Relaxed crystal structures

Na2Hf3S6 (C2/m), relaxed in r2SCAN:
{"group": "C2/m", "cell": {"a": 6.268, "b": 10.857, "c": 7.135, "beta": 107.02}, "sites": [["Na", "4g", 0, 0.1667, 0], ["Hf", "2c", 0, 0, 0.5], ["Hf", "4h", 0, 0.3335, 0.5], ["S", "4i", 0.261, 0, 0.2809], ["S", "8j", 0.24, 0.1663, 0.7191]]}

LiHf2S4 (Fd-3m), relaxed in r2SCAN:
{"group": "Fd-3m", "origin": 2, "cell": {"a": 10.501}, "sites": [["Li", "8a", 0.125, 0.125, 0.125], ["Hf", "16d", 0.5, 0.5, 0.5], ["S", "32e", 0.2562, 0.2562, 0.2562]]}

Ba4Hf3TaO12 (Im-3m), relaxed in r2SCAN:
{"group": "Im-3m", "cell": {"a": 8.311}, "sites": [["Ba", "8c", 0.25, 0.25, 0.25], ["Ta", "2a", 0, 0, 0], ["Hf", "6b", 0, 0.5, 0.5], ["O", "12e", 0.2443, 0, 0], ["O", "12d", 0.25, 0, 0.5]]}

Ba2ScHfO6 (Fm-3m), relaxed in r2SCAN:
{"group": "Fm-3m", "cell": {"a": 8.364}, "sites": [["Ba", "8c", 0.25, 0.25, 0.25], ["Hf", "4a", 0, 0, 0], ["Sc", "4b", 0.5, 0.5, 0.5], ["O", "24e", 0.2485, 0, 0]]}

Ba2HfNbO6 (Fm-3m), relaxed in PBEsol:
{"group": "Fm-3m", "cell": {"a": 8.228}, "sites": [["Ba", "8c", 0.25, 0.25, 0.25], ["Hf", "4a", 0, 0, 0], ["Nb", "4b", 0.5, 0.5, 0.5], ["O", "24e", 0.2535, 0, 0]]}

KBa3Hf2Nb2O12 (P-4m2), relaxed in r2SCAN:
{"group": "P-4m2", "cell": {"a": 5.82, "c": 8.235}, "sites": [["K", "1a", 0, 0, 0], ["Ba", "1b", 0.5, 0.5, 0], ["Ba", "1c", 0.5, 0.5, 0.5], ["Ba", "1d", 0, 0, 0.5], ["Hf", "2g", 0, 0.5, 0.2473], ["Nb", "2g", 0, 0.5, 0.7528], ["O", "2g", 0, 0.5, 0.9947], ["O", "2g", 0, 0.5, 0.5035], ["O", "8l", 0.2567, 0.248, 0.2527]]}

NaBa3Hf2Nb2O12 (P-4m2), relaxed in r2SCAN:
{"group": "P-4m2", "cell": {"a": 5.806, "c": 8.22}, "sites": [["Na", "1a", 0, 0, 0], ["Ba", "1b", 0.5, 0.5, 0], ["Ba", "1c", 0.5, 0.5, 0.5], ["Ba", "1d", 0, 0, 0.5], ["Hf", "2g", 0, 0.5, 0.2464], ["Nb", "2g", 0, 0.5, 0.7535], ["O", "2g", 0, 0.5, 0.995], ["O", "2g", 0, 0.5, 0.5036], ["O", "8l", 0.2559, 0.2473, 0.2513]]}

Ca2HfTaO6 (P21/c), relaxed in r2SCAN:
{"group": "P2_1/n", "cell": {"a": 5.558, "b": 5.657, "c": 7.919, "beta": 90.25}, "sites": [["Ca", "4e", 0.9893, 0.0553, 0.2518], ["Hf", "2c", 0, 0.5, 0], ["Ta", "2b", 0.5, 0, 0], ["O", "4e", 0.0961, 0.4736, 0.2535], ["O", "4e", 0.6969, 0.2954, 0.0527], ["O", "4e", 0.2008, 0.1967, 0.9523]]}

KSr3Hf2Nb2O12 (P-4m2), relaxed in r2SCAN:
{"group": "P-4m2", "cell": {"a": 5.754, "c": 8.132}, "sites": [["K", "1a", 0, 0, 0], ["Sr", "1b", 0.5, 0.5, 0], ["Sr", "1c", 0.5, 0.5, 0.5], ["Sr", "1d", 0, 0, 0.5], ["Hf", "2g", 0, 0.5, 0.2486], ["Nb", "2g", 0, 0.5, 0.7502], ["O", "2g", 0, 0.5, 0.9947], ["O", "2g", 0, 0.5, 0.5031], ["O", "8l", 0.2581, 0.25, 0.2568]]}

Ba2BiHfO6 (Fm-3m), relaxed in r2SCAN:
{"group": "Fm-3m", "cell": {"a": 8.562}, "sites": [["Ba", "8c", 0.25, 0.25, 0.25], ["Hf", "4a", 0, 0, 0], ["Bi", "4b", 0.5, 0.5, 0.5], ["O", "24e", 0.2415, 0, 0]]}

K3BaHf2W2O12 (P-4m2), relaxed in r2SCAN:
{"group": "P-4m2", "cell": {"a": 5.708, "c": 8.078}, "sites": [["Ba", "1a", 0, 0, 0], ["K", "1b", 0.5, 0.5, 0], ["K", "1c", 0.5, 0.5, 0.5], ["K", "1d", 0, 0, 0.5], ["Hf", "2g", 0, 0.5, 0.2531], ["W", "2g", 0, 0.5, 0.7472], ["O", "2g", 0, 0.5, 0.9919], ["O", "2g", 0, 0.5, 0.5104], ["O", "8l", 0.2573, 0.2392, 0.2485]]}
